Relaxed structures from a DFT study of interstitial O in a stack of amorphous SiO2 between Ru(0001) electrodes with 1.1 more O per nm²

They can include metastable forms and reference structures, such as a clean host or a free molecule. Learned potentials proposed many of the starting structures, and made any amorphous part.

A periodic cell (O75Ru75Si36), relaxed in r2SCAN:
186
Lattice="9.7515 0 0 0.3751 9.7442 0 0.5397 -0.2174 29.5115" pbc="T T T"
Ru 9.459 0.464 0.025
Ru 7.57 2.473 0.011
Ru 3.096 3.786 -0.003
Ru 5.718 4.416 0.011
Ru 1.255 5.724 0.014
Ru 6.47 6.972 0.022
Ru 9.095 7.659 0.029
Ru 4.593 8.893 0.019
Ru 7.219 9.578 0.033
Ru 1.955 8.338 0.064
Ru 3.825 0.727 2.036
Ru 6.451 1.382 2.027
Ru 1.955 2.681 2.023
Ru 4.579 3.32 2.034
Ru 7.204 3.975 2.049
Ru 5.337 5.922 2.044
Ru 1.2 0.091 2.074
Ru 9.089 2.019 2.057
Ru 9.833 4.615 2.056
Ru 2.711 5.266 2.079
Ru 7.948 6.572 2.054
Ru 0.796 7.2 2.096
Ru 3.475 7.859 2.084
Ru 6.094 8.514 2.072
Ru 8.719 9.166 2.07
Ru 9.462 0.522 4.201
Ru 2.351 1.172 4.197
Ru 4.97 1.809 4.189
Ru 7.587 2.456 4.204
Ru 0.468 3.109 4.208
Ru 3.092 3.752 4.201
Ru 5.716 4.406 4.202
Ru 8.347 5.056 4.197
Ru 1.215 5.697 4.203
Ru 3.851 6.354 4.204
Ru 6.465 6.999 4.216
Ru 9.094 7.655 4.218
Ru 1.964 8.303 4.2
Ru 4.595 8.964 4.199
Ru 7.213 9.612 4.207
Ru 1.217 0.075 6.337
Ru 3.841 0.726 6.344
Ru 9.094 2.027 6.343
Ru 1.962 2.675 6.346
Ru 7.212 3.974 6.341
Ru 9.838 4.622 6.348
Ru 5.331 5.918 6.347
Ru 7.972 6.553 6.332
Ru 0.86 7.223 6.333
Ru 3.464 7.877 6.345
Ru 6.08 8.522 6.342
Ru 8.726 9.179 6.335
Ru 6.462 1.377 6.371
Ru 4.593 3.321 6.356
Ru 2.717 5.275 6.36
Ru 9.485 0.542 8.39
Ru 2.344 1.169 8.404
Ru 4.961 1.825 8.401
Ru 7.58 2.438 8.397
Ru 0.5 3.097 8.399
Ru 3.082 3.76 8.402
Ru 5.689 4.378 8.401
Ru 8.33 5.025 8.412
Ru 1.265 5.706 8.4
Ru 3.831 6.364 8.402
Ru 6.501 7.05 8.395
Ru 9.076 7.692 8.371
Ru 1.981 8.318 8.402
Ru 4.553 8.954 8.403
Ru 7.23 9.622 8.404
O 7.814 7.769 10.044
O 8.162 5.125 10.383
Si 8.084 6.552 11.12
O 9.516 6.828 11.869
O 6.782 6.583 12.089
O 5.461 8.797 12.695
O 4.171 6.402 12.842
O 2.641 0.419 12.978
Si 5.598 7.18 12.983
O 1.743 5.508 13.197
Si 0.642 6.725 13.217
Si 4.164 0.085 13.544
O 1.467 8.079 13.53
Si 3.257 5.477 13.832
O 4.895 1.47 13.975
O 4.014 4.039 14.006
Si 2.353 9.228 14.188
O 9.277 6.627 14.386
O 6.023 6.878 14.498
O 10.033 2.515 14.735
O 7.86 4.258 14.7
O 3.881 8.88 14.748
Si 4.311 2.703 14.893
O 3.027 6.069 15.333
O 1.187 0.249 15.371
Si 8.575 5.619 15.395
O 2.889 2.231 15.459
Si 8.922 3.347 15.543
Si 1.379 1.82 15.73
Si 6.254 7.158 16.049
O 6.548 8.79 16.093
O 5.304 2.92 16.168
O 9.682 4.698 16.156
O 7.591 6.34 16.428
O 8.375 2.455 16.807
Si 3.387 6.572 16.807
O 5.018 6.64 16.948
O 2.815 8.054 17.15
O 1.088 2.337 17.251
O 7.229 8.752 17.406
Si 5.525 2.796 17.779
O 2.718 5.664 17.988
Si 9.442 2.632 18.063
O 4.737 9.478 18.241
O 6.249 1.432 18.302
O 6.438 3.989 18.349
Si 5.933 -0.131 18.471
O 4.067 2.904 18.476
Si 3.354 8.725 18.526
O 9.056 4.083 18.709
O 1.921 0.065 19.006
O 9.563 1.605 19.316
Si 7.604 4.565 19.296
O 7.278 6.153 19.356
Si 2.793 6.09 19.573
O 3.623 7.504 19.589
O 6.755 8.859 19.826
Si 1.222 1.125 19.993
Si 3.582 3.212 19.983
O 2.182 2.423 20.235
O 3.441 4.798 20.282
Si 7.422 7.457 20.303
O 1.46 6.432 20.403
O 9.003 7.702 20.428
O 7.615 3.956 20.807
O 4.762 2.751 21.005
O 0.919 0.326 21.345
Si 10.014 6.878 21.378
O 6.797 7.078 21.753
O 9.385 5.523 22.008
Si 8.449 4.213 22.164
O 3.669 0.982 22.444
Si 4.682 2.243 22.525
O 9.352 2.935 22.632
O 10.292 7.897 22.606
Si 1.312 9.315 22.764
O 6.049 1.639 23.13
O 7.753 9.093 23.14
Si 6.697 7.831 23.177
O 7.359 4.422 23.332
O 5.219 8.454 23.326
O 2.707 8.736 23.318
O 4.144 3.434 23.488
Si 4.061 9.532 23.535
O 0.555 0.744 23.829
Si 6.965 0.653 24.027
Si 9.515 2.141 24.051
O 6.935 6.77 24.38
O 8.091 1.626 24.616
Si 7.067 5.184 24.717
O 3.779 0.579 24.946
Si 4.202 4.101 24.962
O 3.284 5.41 25.083
O 10.136 3.14 25.172
O 6.262 -0.097 25.262
O 5.714 4.537 25.332
O 8.241 4.923 25.781
O 3.602 3.002 26.03
Si 9.672 4.312 26.234
O 0.951 5.57 26.188
Si 3.8 1.439 26.301
O 2.715 7.676 26.29
Si 2.49 6.05 26.351
Si 5.96 -0.183 26.83
O 5.251 1.308 27.102
O 2.712 0.596 27.199
O 5.05 8.563 27.204
Si 3.34 8.651 27.461
O 7.691 9.213 27.556
O 9.551 3.695 27.734
O 3.058 5.468 27.77
Ru 2.822 0.948 29.494
Ru 5.47 1.62 29.469
Ru 0.95 2.915 29.487
Ru 8.885 4.813 29.481
Ru 4.331 6.089 29.496

A periodic cell (O75Ru75Si36, net moment 1 μB), relaxed in r2SCAN:
186
Lattice="9.7515 0 0 0.3751 9.7442 0 0.5397 -0.2174 29.5115" pbc="T T T"
Ru 2.279 1.192 0.014
Ru 7.572 2.515 0.038
Ru 0.398 3.168 0.007
Ru 3.087 3.828 0.029
Ru 5.712 4.451 0.048
Ru 8.339 5.061 0.002
Ru 3.782 6.343 0.027
Ru 9.453 0.494 0.063
Ru 1.249 5.757 0.054
Ru 6.468 7.008 0.061
Ru 9.091 7.691 0.07
Ru 1.953 8.373 0.107
Ru 4.583 8.925 0.058
Ru 7.209 9.613 0.069
Ru 1.198 0.124 2.112
Ru 3.823 0.762 2.071
Ru 6.447 1.417 2.06
Ru 9.086 2.054 2.094
Ru 1.952 2.715 2.056
Ru 4.576 3.353 2.067
Ru 7.202 4.009 2.087
Ru 9.828 4.649 2.094
Ru 2.708 5.298 2.119
Ru 5.337 5.956 2.084
Ru 7.945 6.606 2.097
Ru 0.794 7.233 2.139
Ru 3.471 7.893 2.126
Ru 6.093 8.548 2.111
Ru 8.715 9.2 2.111
Ru 9.461 0.555 4.243
Ru 2.352 1.205 4.236
Ru 4.971 1.842 4.228
Ru 7.588 2.489 4.243
Ru 0.469 3.141 4.248
Ru 3.093 3.784 4.241
Ru 5.716 4.44 4.244
Ru 8.348 5.089 4.242
Ru 1.215 5.729 4.246
Ru 3.854 6.387 4.247
Ru 1.964 8.337 4.245
Ru 4.598 8.997 4.243
Ru 6.467 7.033 4.262
Ru 9.093 7.687 4.264
Ru 7.213 9.644 4.251
Ru 1.221 0.107 6.382
Ru 3.847 0.758 6.392
Ru 6.465 1.408 6.416
Ru 9.097 2.059 6.39
Ru 1.966 2.706 6.391
Ru 4.597 3.354 6.4
Ru 7.214 4.006 6.387
Ru 9.842 4.654 6.394
Ru 2.723 5.306 6.407
Ru 5.339 5.954 6.4
Ru 7.975 6.585 6.39
Ru 0.864 7.256 6.38
Ru 3.468 7.909 6.393
Ru 6.088 8.55 6.398
Ru 8.73 9.21 6.386
Ru 9.489 0.571 8.436
Ru 2.352 1.2 8.448
Ru 4.966 1.857 8.445
Ru 7.587 2.47 8.443
Ru 0.505 3.129 8.445
Ru 3.092 3.792 8.445
Ru 5.693 4.414 8.449
Ru 1.271 5.736 8.448
Ru 3.837 6.395 8.449
Ru 9.081 7.723 8.43
Ru 1.986 8.354 8.448
Ru 8.34 5.057 8.469
Ru 6.525 7.078 8.472
Ru 4.563 8.987 8.453
Ru 7.239 9.658 8.455
O 7.908 7.738 10.121
O 8.252 5.15 10.411
Si 8.192 6.541 11.262
O 9.601 6.757 12.025
O 6.901 6.575 12.207
O 5.616 8.844 12.648
O 2.717 0.297 12.836
O 4.384 6.519 12.997
O 1.973 5.485 13.065
Si 5.801 7.289 13.151
Si 0.798 6.596 13.354
Si 4.244 0.097 13.456
O 1.557 8.001 13.611
O 4.934 1.511 13.812
Si 3.43 5.489 13.819
O 4.27 4.103 13.871
O 7.63 1.572 14.227
Si 2.448 9.213 14.15
O 9.964 2.499 14.578
O 9.612 6.278 14.605
Si 4.364 2.734 14.744
O 6.324 7.233 14.653
O 3.996 8.95 14.712
O 7.966 4.22 14.798
O 2.852 2.377 15.088
Si 8.433 2.695 15.122
O 1.279 0.31 15.256
O 3.056 5.975 15.316
Si 1.39 1.914 15.55
Si 8.841 5.318 15.67
O 5.308 2.877 16.056
Si 6.44 7.077 16.256
O 7.772 6.209 16.518
O 9.886 4.508 16.56
O 8.395 2.44 16.729
Si 3.462 6.478 16.785
O 5.09 6.397 16.867
O 6.61 8.543 16.907
O 1.231 2.377 17.067
O 2.924 7.987 17.07
Si 5.576 2.654 17.656
Si 9.597 3.127 17.686
O 6.255 1.218 17.957
O 2.725 5.615 17.956
Si 6.181 9.44 18.175
O 6.471 3.793 18.331
O 4.144 2.804 18.4
O 4.592 9.546 18.365
Si 3.233 8.72 18.49
O 8.999 4.317 18.732
O 1.707 0.004 18.886
O 9.69 2.025 19.057
Si 7.523 4.524 19.287
O 6.968 6.058 19.349
Si 2.774 6.031 19.539
O 6.775 8.754 19.519
O 3.49 7.502 19.573
Si 1.152 1.266 19.76
Si 3.671 3.17 19.892
O 2.317 2.348 20.161
O 3.513 4.76 20.205
Si 7.327 7.393 20.164
O 8.93 7.494 20.234
O 1.434 6.266 20.407
O 7.565 3.966 20.832
O 4.842 2.762 20.972
O 0.769 0.523 21.177
Si 9.965 6.838 21.274
O 6.743 7.185 21.679
O 9.319 5.58 22.083
Si 8.407 4.247 22.16
O 10.237 8.003 22.373
O 3.652 1.109 22.499
Si 4.713 2.324 22.497
Si 1.257 9.426 22.53
O 9.325 2.995 22.667
Si 6.654 7.877 23.116
O 2.66 8.819 23.092
O 7.721 9.128 23.149
O 6.036 1.696 23.188
O 7.312 4.422 23.349
O 5.182 8.514 23.32
Si 3.624 -0.167 23.472
O 4.191 3.542 23.454
O 0.534 0.768 23.725
Si 6.95 0.68 24.035
Si 9.501 2.147 24.031
O 6.895 6.805 24.328
O 8.099 1.612 24.651
Si 7.047 5.23 24.699
Si 4.217 4.136 24.944
O 3.672 0.493 24.98
O 3.265 5.421 25.133
O 10.106 3.121 25.216
O 6.233 -0.062 25.286
O 5.704 4.6 25.38
O 8.231 4.978 25.781
O 3.604 2.997 25.98
Si 9.628 4.304 26.243
Si 3.761 1.435 26.267
O 0.944 5.539 26.292
Si 2.477 6.036 26.398
O 2.682 7.669 26.362
Si 5.932 -0.153 26.837
O 5.199 1.32 27.127
O 2.695 0.625 27.252
O 5.035 8.58 27.269
Si 3.325 8.679 27.48
O 7.648 9.249 27.609
O 9.471 3.703 27.776
O 3.066 5.471 27.835
Ru 5.458 1.65 29.497

A periodic cell (O75Ru75Si36), relaxed in r2SCAN:
186
Lattice="9.7515 0 0 0.3751 9.7442 0 0.5397 -0.2174 29.5115" pbc="T T T"
Ru 9.458 0.501 0.035
Ru 7.569 2.512 0.019
Ru 3.094 3.82 0.005
Ru 5.715 4.45 0.023
Ru 1.253 5.757 0.024
Ru 6.468 7.009 0.035
Ru 9.095 7.695 0.042
Ru 4.591 8.928 0.029
Ru 7.218 9.612 0.043
Ru 1.954 8.373 0.072
Ru 3.824 0.763 2.045
Ru 6.45 1.418 2.037
Ru 1.952 2.717 2.03
Ru 4.577 3.354 2.043
Ru 1.199 0.127 2.083
Ru 9.087 2.056 2.068
Ru 7.203 4.011 2.061
Ru 9.83 4.651 2.067
Ru 2.709 5.301 2.09
Ru 5.336 5.958 2.056
Ru 7.947 6.609 2.068
Ru 0.796 7.236 2.107
Ru 3.473 7.894 2.094
Ru 6.093 8.551 2.084
Ru 8.718 9.202 2.081
Ru 9.463 0.558 4.212
Ru 2.351 1.209 4.207
Ru 4.971 1.845 4.2
Ru 7.586 2.493 4.216
Ru 0.467 3.146 4.22
Ru 3.092 3.788 4.212
Ru 5.716 4.442 4.215
Ru 8.346 5.092 4.211
Ru 1.214 5.732 4.213
Ru 3.851 6.39 4.215
Ru 6.465 7.036 4.229
Ru 9.094 7.691 4.231
Ru 1.964 8.34 4.21
Ru 4.594 9 4.21
Ru 7.213 9.648 4.22
Ru 1.218 0.111 6.347
Ru 7.974 6.587 6.347
Ru 0.862 7.257 6.344
Ru 8.725 9.216 6.346
Ru 3.841 0.763 6.356
Ru 6.462 1.414 6.384
Ru 9.093 2.064 6.357
Ru 1.962 2.712 6.357
Ru 4.593 3.357 6.37
Ru 7.215 4.011 6.36
Ru 9.836 4.659 6.364
Ru 2.716 5.31 6.371
Ru 5.331 5.953 6.361
Ru 3.464 7.913 6.356
Ru 6.081 8.56 6.356
Ru 9.487 0.58 8.401
Ru 2.344 1.208 8.416
Ru 4.96 1.861 8.414
Ru 7.585 2.475 8.412
Ru 0.494 3.136 8.413
Ru 3.082 3.796 8.414
Ru 5.688 4.415 8.416
Ru 8.325 5.068 8.446
Ru 1.263 5.745 8.413
Ru 3.828 6.399 8.414
Ru 6.498 7.09 8.404
Ru 9.079 7.73 8.382
Ru 1.981 8.354 8.413
Ru 4.551 8.991 8.415
Ru 7.235 9.654 8.421
O 7.822 7.869 10.046
O 8.071 5.239 10.414
Si 8.051 6.666 11.154
O 9.475 6.904 11.921
O 6.781 6.803 12.145
O 5.435 9.038 12.542
O 2.634 0.668 12.882
O 4.273 6.621 13.02
Si 5.651 7.482 13.043
O 1.813 5.687 13.121
Si 0.709 6.897 13.188
O 1.537 8.276 13.315
Si 4.162 0.318 13.421
O 4.92 1.674 13.877
Si 3.274 5.662 13.863
O 4.025 4.228 14.027
O 7.707 5.042 14.104
Si 2.373 9.411 14.054
O 7.504 3.641 14.541
O 9.53 6.892 14.521
O 6.185 7.529 14.56
O 3.897 9.091 14.619
O 10.069 2.623 14.71
Si 4.331 2.859 14.846
O 1.2 0.341 15.287
Si 8.555 5.896 15.292
O 2.888 6.225 15.346
O 2.914 2.34 15.393
Si 8.814 3.271 15.479
Si 1.417 1.904 15.677
O 9.352 4.707 16.016
O 5.304 3.034 16.128
Si 6.23 7.355 16.15
O 7.651 6.622 16.404
O 8.428 2.349 16.771
O 5.039 6.439 16.77
Si 3.414 6.607 16.811
O 6.237 8.81 16.825
O 1.149 2.341 17.226
O 3.096 8.148 17.21
Si 5.556 2.77 17.708
O 6.249 1.339 18.035
Si 9.49 2.56 18.02
O 2.67 5.73 17.974
Si 6.164 9.562 18.246
O 6.518 3.886 18.347
O 4.112 2.86 18.429
O 9.14 4.024 18.642
Si 3.374 8.695 18.712
O 4.274 -0.088 18.784
O 2.106 9.553 19.144
O 9.551 1.537 19.271
Si 7.696 4.476 19.263
O 7.408 6.062 19.295
O 7.017 8.729 19.323
Si 2.787 6.027 19.59
O 3.683 7.393 19.658
Si 3.586 3.103 19.929
Si 1.159 1.029 20.021
O 2.209 2.27 20.15
Si 7.524 7.439 20.13
O 3.381 4.681 20.222
O 9.081 7.678 20.409
O 1.502 6.386 20.485
O 7.718 3.872 20.771
O 4.764 2.702 20.979
O 0.801 0.393 21.443
Si 10.033 6.859 21.418
O 6.755 7.235 21.548
O 9.364 5.52 22.035
Si 8.477 4.172 22.162
O 3.588 1.037 22.468
Si 4.642 2.265 22.519
O 10.266 7.887 22.648
O 9.393 2.924 22.674
Si 1.266 9.318 22.824
Si 6.681 7.883 23.026
O 7.737 9.145 23.073
O 5.98 1.644 23.169
O 5.208 8.503 23.233
O 7.33 4.372 23.274
O 2.689 8.742 23.308
O 4.123 3.498 23.439
Si 4.038 9.552 23.516
O 0.529 0.717 23.932
Si 6.935 0.657 24.021
Si 9.501 2.132 24.1
O 6.933 6.771 24.181
O 8.048 1.645 24.612
Si 7.054 5.21 24.621
O 3.785 0.551 24.949
Si 4.19 4.137 24.926
O 3.251 5.428 25.084
O 6.275 -0.146 25.25
O 10.104 3.143 25.22
O 5.699 4.605 25.272
O 8.232 4.988 25.695
O 3.625 3.009 25.981
Si 9.63 4.356 26.231
O 0.931 5.597 26.201
Si 3.813 1.449 26.281
O 2.707 7.695 26.301
Si 2.473 6.069 26.361
Si 5.963 -0.181 26.821
O 5.268 1.318 27.071
O 2.723 0.625 27.197
O 5.049 8.578 27.216
Si 3.338 8.677 27.464
O 7.688 9.227 27.566
O 9.474 3.758 27.736
O 3.048 5.484 27.776
Ru 2.824 0.984 29.499
Ru 5.472 1.655 29.477
Ru 0.947 2.952 29.496
Ru 8.878 4.85 29.494
Ru 4.329 6.123 29.507

A periodic cell (O75Ru75Si36, net moment 1 μB), relaxed in r2SCAN:
186
Lattice="9.7515 0 0 0.3751 9.7442 0 0.5397 -0.2174 29.5115" pbc="T T T"
Ru 2.252 1.125 0.019
Ru 7.543 2.439 0.045
Ru 0.374 3.1 0.006
Ru 3.063 3.753 0.039
Ru 8.313 4.989 -0.001
Ru 3.755 6.273 0.031
Ru 9.427 0.423 0.066
Ru 5.688 4.38 0.054
Ru 1.226 5.688 0.059
Ru 6.442 6.934 0.064
Ru 9.064 7.619 0.073
Ru 1.931 8.305 0.106
Ru 4.56 8.856 0.057
Ru 7.183 9.542 0.07
Ru 1.173 0.05 2.115
Ru 3.798 0.688 2.076
Ru 6.422 1.342 2.065
Ru 9.06 1.979 2.098
Ru 1.924 2.642 2.062
Ru 4.551 3.279 2.075
Ru 7.177 3.936 2.09
Ru 9.801 4.575 2.098
Ru 2.684 5.225 2.123
Ru 5.312 5.883 2.089
Ru 7.921 6.532 2.1
Ru 0.77 7.16 2.141
Ru 3.446 7.82 2.129
Ru 6.067 8.474 2.114
Ru 8.69 9.125 2.113
Ru 9.435 0.477 4.248
Ru 2.327 1.128 4.242
Ru 4.944 1.767 4.234
Ru 7.562 2.412 4.248
Ru 0.444 3.064 4.249
Ru 3.068 3.707 4.246
Ru 8.323 5.014 4.245
Ru 1.189 5.654 4.249
Ru 4.574 8.92 4.248
Ru 5.689 4.364 4.251
Ru 3.83 6.312 4.253
Ru 6.443 6.957 4.266
Ru 9.069 7.612 4.268
Ru 1.939 8.26 4.25
Ru 7.188 9.565 4.255
Ru 1.196 0.027 6.388
Ru 3.821 0.678 6.399
Ru 6.438 1.327 6.418
Ru 9.074 1.978 6.394
Ru 1.94 2.625 6.4
Ru 4.57 3.276 6.409
Ru 7.189 3.926 6.385
Ru 9.824 4.573 6.393
Ru 2.698 5.226 6.411
Ru 5.315 5.879 6.41
Ru 7.955 6.512 6.396
Ru 0.837 7.178 6.386
Ru 3.443 7.829 6.4
Ru 6.062 8.47 6.407
Ru 8.706 9.126 6.394
Ru 9.458 0.491 8.443
Ru 4.942 1.771 8.45
Ru 7.553 2.382 8.444
Ru 0.482 3.048 8.449
Ru 2.323 1.117 8.459
Ru 3.054 3.712 8.451
Ru 5.683 4.329 8.459
Ru 8.297 4.962 8.45
Ru 1.247 5.659 8.454
Ru 3.802 6.313 8.455
Ru 6.504 6.994 8.48
Ru 9.056 7.626 8.451
Ru 1.961 8.269 8.456
Ru 4.542 8.908 8.46
Ru 7.208 9.583 8.454
O 7.977 7.559 10.17
O 7.944 4.953 10.374
Si 8.13 6.307 11.274
O 9.556 6.234 12.019
O 6.912 6.524 12.274
O 2.691 0.259 12.441
O 5.555 8.779 12.614
O 1.493 7.93 12.954
O 2.068 5.358 13.131
O 4.445 6.422 13.079
Si 0.871 6.464 13.237
Si 5.814 7.263 13.192
Si 4.081 0.007 13.315
Si 2.224 9.177 13.631
O 4.672 1.36 13.863
O 4.388 4.002 13.9
Si 3.518 5.361 13.897
O 9.312 2.449 14.196
O 6.705 2.692 14.194
O 3.632 8.867 14.443
O 0.851 0.295 14.53
O 2.259 2.587 14.623
Si 5.137 2.73 14.568
O 8.106 4.739 14.701
O 9.941 6.539 14.693
O 6.375 7.385 14.684
Si 8.05 3.137 14.938
Si 0.852 1.862 14.985
O 3.193 5.906 15.38
Si 9.058 5.606 15.699
O 5.05 2.776 16.177
Si 6.57 7.241 16.282
O 8.126 2.793 16.532
O 10.016 4.601 16.511
O 0.832 2.176 16.558
O 7.991 6.506 16.555
Si 3.593 6.529 16.799
O 5.231 6.525 16.886
O 6.687 8.72 16.925
O 3.008 8.032 17.062
Si 9.491 3.224 17.452
Si 5.446 2.682 17.74
O 2.867 5.677 17.988
O 6.277 1.335 18.105
Si 6.222 9.54 18.232
O 6.247 3.914 18.37
O 4.633 9.605 18.373
O 4.02 2.777 18.502
O 8.815 4.352 18.536
Si 3.265 8.798 18.474
O 1.769 0.139 18.819
O 9.837 2.195 18.82
Si 7.416 4.589 19.228
O 6.887 6.133 19.326
Si 2.81 6.112 19.56
O 3.464 7.613 19.609
O 6.782 8.823 19.571
Si 1.169 1.384 19.683
Si 3.631 3.25 19.982
Si 7.3 7.429 20.169
O 8.904 7.482 20.183
O 2.255 2.461 20.282
O 3.522 4.848 20.274
O 1.419 6.304 20.36
O 7.575 4.04 20.773
O 0.672 0.589 21.047
O 4.84 2.839 21.017
Si 9.95 6.869 21.233
O 6.738 7.199 21.689
Si 8.377 4.308 22.126
O 9.32 5.624 22.075
O 10.205 8.075 22.292
Si 1.23 9.497 22.409
O 3.693 1.117 22.474
Si 4.722 2.351 22.524
O 9.267 3.041 22.643
O 2.637 8.876 22.961
Si 6.625 7.888 23.127
O 7.685 9.145 23.149
O 6.049 1.744 23.22
O 7.264 4.48 23.302
O 5.143 8.502 23.332
Si 3.597 -0.158 23.438
O 4.152 3.537 23.487
O 0.539 0.828 23.62
Si 6.946 0.696 24.047
Si 9.488 2.179 23.99
O 6.873 6.825 24.346
O 8.122 1.598 24.652
Si 7.02 5.241 24.685
O 3.617 0.492 24.958
Si 4.194 4.13 24.973
O 10.107 3.137 25.181
O 3.239 5.411 25.151
O 6.21 -0.045 25.288
O 5.688 4.601 25.379
O 8.21 4.958 25.751
O 3.592 2.983 26.009
Si 9.608 4.295 26.228
Si 3.73 1.412 26.264
O 0.907 5.542 26.293
Si 2.441 6.029 26.407
O 2.645 7.659 26.363
Si 5.905 -0.178 26.837
O 5.163 1.287 27.138
O 2.669 0.594 27.25
O 5.011 8.545 27.255
Si 3.305 8.654 27.483
O 7.62 9.216 27.606
O 9.457 3.678 27.755
O 3.028 5.455 27.839
Ru 5.432 1.58 29.504

A periodic cell (O75Ru75Si36, net moment 0.5 μB), relaxed in r2SCAN:
186
Lattice="9.7515 0 0 0.3751 9.7442 0 0.5397 -0.2174 29.5115" pbc="T T T"
Ru 9.46 0.502 0.045
Ru 7.575 2.519 0.023
Ru 3.095 3.827 0.013
Ru 5.717 4.455 0.031
Ru 1.254 5.762 0.034
Ru 3.788 6.346 0.006
Ru 6.471 7.014 0.045
Ru 4.592 8.93 0.041
Ru 9.099 7.697 0.053
Ru 1.958 8.377 0.086
Ru 7.219 9.616 0.055
Ru 6.453 1.423 2.045
Ru 1.955 2.721 2.037
Ru 1.202 0.131 2.094
Ru 3.827 0.768 2.054
Ru 9.09 2.061 2.077
Ru 4.581 3.357 2.05
Ru 7.206 4.015 2.069
Ru 9.832 4.655 2.075
Ru 2.712 5.304 2.1
Ru 5.34 5.962 2.065
Ru 7.95 6.612 2.079
Ru 0.799 7.239 2.118
Ru 3.475 7.898 2.106
Ru 6.097 8.555 2.095
Ru 8.721 9.207 2.093
Ru 9.467 0.563 4.224
Ru 2.356 1.213 4.217
Ru 4.975 1.849 4.21
Ru 7.591 2.497 4.227
Ru 0.471 3.15 4.231
Ru 3.096 3.791 4.222
Ru 5.72 4.446 4.225
Ru 8.35 5.096 4.222
Ru 1.218 5.736 4.225
Ru 3.855 6.394 4.227
Ru 6.469 7.04 4.241
Ru 9.097 7.695 4.244
Ru 1.968 8.344 4.223
Ru 4.599 9.004 4.222
Ru 7.217 9.653 4.232
Ru 1.223 0.116 6.361
Ru 3.848 0.768 6.371
Ru 6.468 1.418 6.398
Ru 9.098 2.069 6.371
Ru 1.967 2.716 6.37
Ru 4.598 3.36 6.383
Ru 7.22 4.015 6.373
Ru 9.841 4.663 6.377
Ru 2.722 5.314 6.385
Ru 5.337 5.958 6.375
Ru 7.978 6.591 6.363
Ru 0.867 7.262 6.356
Ru 3.469 7.917 6.371
Ru 6.087 8.564 6.372
Ru 8.731 9.221 6.36
Ru 9.494 0.584 8.414
Ru 2.351 1.212 8.428
Ru 4.965 1.866 8.427
Ru 7.592 2.482 8.427
Ru 0.499 3.141 8.426
Ru 3.091 3.8 8.426
Ru 5.693 4.42 8.428
Ru 1.268 5.748 8.427
Ru 3.837 6.403 8.426
Ru 6.508 7.094 8.425
Ru 9.083 7.737 8.395
Ru 1.986 8.359 8.426
Ru 4.558 8.995 8.43
Ru 7.245 9.654 8.44
Ru 8.334 5.077 8.46
O 7.83 7.878 10.052
O 8.123 5.277 10.403
Si 8.093 6.693 11.195
O 9.527 6.933 11.92
O 6.816 6.775 12.167
O 5.413 8.992 12.614
O 2.521 0.474 12.837
O 4.284 6.622 12.977
O 1.866 5.667 13.081
Si 5.675 7.444 13.087
Si 0.666 6.764 13.275
Si 4.053 0.238 13.442
O 1.351 8.177 13.658
O 4.744 1.639 13.818
Si 3.32 5.635 13.833
O 4.123 4.228 13.921
Si 2.253 9.401 14.148
O 7.529 1.931 14.18
O 9.369 6.369 14.419
O 6.198 7.392 14.594
O 3.793 9.093 14.697
Si 4.283 2.861 14.786
O 9.956 2.913 14.788
O 1.109 0.54 15.249
Si 8.353 2.803 15.193
O 2.811 2.534 15.315
O 7.881 4.37 15.328
O 2.968 6.14 15.338
Si 1.314 2.115 15.642
Si 8.738 5.672 15.73
O 5.265 2.989 16.075
Si 6.3 7.311 16.19
O 7.733 6.661 16.522
O 10.076 5.39 16.63
O 8.379 2.227 16.763
O 5.08 6.441 16.829
Si 3.453 6.553 16.811
O 6.251 8.803 16.793
O 1.133 2.439 17.228
O 3.021 8.075 17.187
Si 5.495 2.758 17.665
Si 9.432 2.605 17.93
O 6.179 1.339 18.031
O 2.777 5.657 17.991
Si 6.113 9.556 18.203
O 6.423 3.886 18.334
O 4.058 2.87 18.405
O 9.026 4.105 18.479
O 4.208 -0.112 18.701
Si 3.288 8.699 18.658
O 1.669 -0.122 19.044
Si 7.615 4.492 19.205
O 9.529 1.671 19.267
O 7.286 6.065 19.301
O 6.936 8.742 19.329
Si 2.779 6.015 19.583
O 3.568 7.444 19.683
Si 3.579 3.127 19.915
Si 1.132 1.093 19.955
Si 7.457 7.446 20.107
O 2.208 2.298 20.166
O 3.407 4.701 20.269
O 1.428 6.305 20.418
O 9.024 7.659 20.36
O 7.74 3.87 20.711
O 4.763 2.693 20.963
O 0.805 0.41 21.377
Si 9.997 6.848 21.353
O 6.721 7.246 21.55
O 9.318 5.544 22.042
Si 8.456 4.181 22.116
O 3.578 1.047 22.487
Si 4.638 2.268 22.498
O 10.27 7.896 22.563
O 9.376 2.946 22.664
Si 1.261 9.328 22.746
Si 6.667 7.88 23.025
O 7.727 9.139 23.087
O 5.967 1.645 23.173
O 7.294 4.365 23.23
O 5.199 8.505 23.27
O 2.67 8.75 23.289
O 4.121 3.499 23.433
Si 4.019 9.551 23.514
O 0.508 0.714 23.873
Si 6.929 0.661 24.014
Si 9.494 2.129 24.067
O 6.928 6.764 24.181
O 8.045 1.648 24.605
Si 7.053 5.196 24.585
Si 4.199 4.129 24.915
O 3.76 0.524 24.973
O 3.262 5.421 25.104
O 10.108 3.111 25.22
O 6.274 -0.126 25.264
O 5.707 4.592 25.269
O 8.239 4.962 25.66
O 3.631 3.005 25.983
Si 9.623 4.326 26.215
O 0.936 5.561 26.231
Si 3.805 1.445 26.281
O 2.697 7.68 26.328
Si 2.473 6.05 26.371
Si 5.958 -0.176 26.824
O 5.253 1.314 27.099
O 2.723 0.626 27.225
O 5.047 8.575 27.24
Si 3.337 8.676 27.468
O 7.674 9.224 27.589
O 9.448 3.744 27.74
O 3.053 5.482 27.802
Ru 2.826 0.983 29.507
Ru 5.471 1.656 29.483
Ru 0.945 2.955 29.501
Ru 8.881 4.852 29.497
